Relaxed structures: In0.8125Ga0.1875P/In0.875Ga0.125As0.625P0.375 on InP(001)

Each layer is strained to the substrate's lattice, and an alloy is one quasirandom cell.

A superlattice of the two layers (As15Ga9In39P33), relaxed in r2SCAN:
96
Lattice="8.3226 0 0 0 8.3226 0 0 0 35.2139" pbc="T T T"
Ga 4.228 4.2 0.691
In 8.265 4.217 0.657
In 4.22 8.297 0.653
In 8.246 8.258 0.674
P 2.18 4.175 1.943
P 2.087 8.314 2.046
P 6.151 4.268 2.125
P 6.214 8.206 2.233
In 2.116 2.116 3.465
In 6.211 2.109 3.529
In 2.116 6.21 3.488
Ga 6.197 6.202 3.55
P 8.231 6.226 4.833
P 0.018 2.083 4.909
P 4.147 2.178 5.015
P 4.242 6.142 4.952
Ga 4.173 4.171 6.342
In 8.313 4.174 6.344
In 4.17 8.308 6.356
In 8.309 8.299 6.353
P 2.186 4.172 7.695
P 6.137 4.158 7.713
P 6.229 0.002 7.838
P 2.09 8.317 7.818
In 2.125 2.124 9.248
In 2.123 6.203 9.238
In 6.199 6.2 9.244
In 6.202 2.122 9.254
P 0.003 6.223 10.644
P 8.318 2.097 10.674
P 4.172 2.184 10.807
P 4.157 6.143 10.775
In 8.314 4.177 12.142
In 8.309 8.304 12.119
Ga 4.17 4.184 12.152
In 4.17 8.307 12.161
P 2.183 4.161 13.49
P 6.142 4.256 13.535
P 2.069 0.005 13.589
P 6.249 8.221 13.636
Ga 6.222 6.208 14.946
In 2.109 2.114 15.017
In 6.217 2.109 14.958
In 2.098 6.214 15.005
P 8.19 6.195 16.321
P 8.296 2.122 16.419
P 4.293 6.221 16.364
P 4.193 2.1 16.485
In 8.242 8.297 17.79
In 4.233 4.198 17.94
In 8.254 4.185 17.913
In 4.243 8.285 17.861
P 2.073 4.197 19.295
As 2.061 8.289 19.275
P 6.256 4.175 19.531
As 6.266 8.312 19.525
In 2.077 2.118 20.755
Ga 6.25 2.133 20.833
In 2.038 6.206 20.838
Ga 6.29 6.193 20.875
As 4.24 2.093 22.254
As 8.246 2.092 22.262
As 4.251 6.232 22.269
P 8.231 6.227 22.259
In 4.189 0.003 23.839
In 8.293 4.208 23.808
In 8.288 8.273 23.787
In 4.185 4.16 23.859
As 2.06 4.18 25.384
As 6.259 4.178 25.427
As 2.061 8.304 25.375
As 6.258 8.306 25.425
In 2.027 2.082 26.952
In 6.292 2.084 26.963
In 2.075 6.24 27.008
In 6.245 6.238 27.016
As 4.168 2.098 28.479
P 8.313 2.089 28.495
P 4.169 6.224 28.487
P 8.313 6.237 28.503
In 8.283 0.006 29.97
In 4.197 4.204 30.047
In 8.292 4.159 29.999
In 4.203 8.28 29.977
P 2.067 4.166 31.436
As 2.086 0.001 31.477
P 6.262 4.173 31.586
As 6.236 8.317 31.631
Ga 6.231 2.155 32.929
In 2.106 2.143 32.964
In 2.042 6.185 32.96
Ga 6.282 6.174 32.954
P 8.215 6.234 34.335
As 8.209 2.082 34.372
As 4.288 2.199 34.449
As 4.263 6.132 34.386
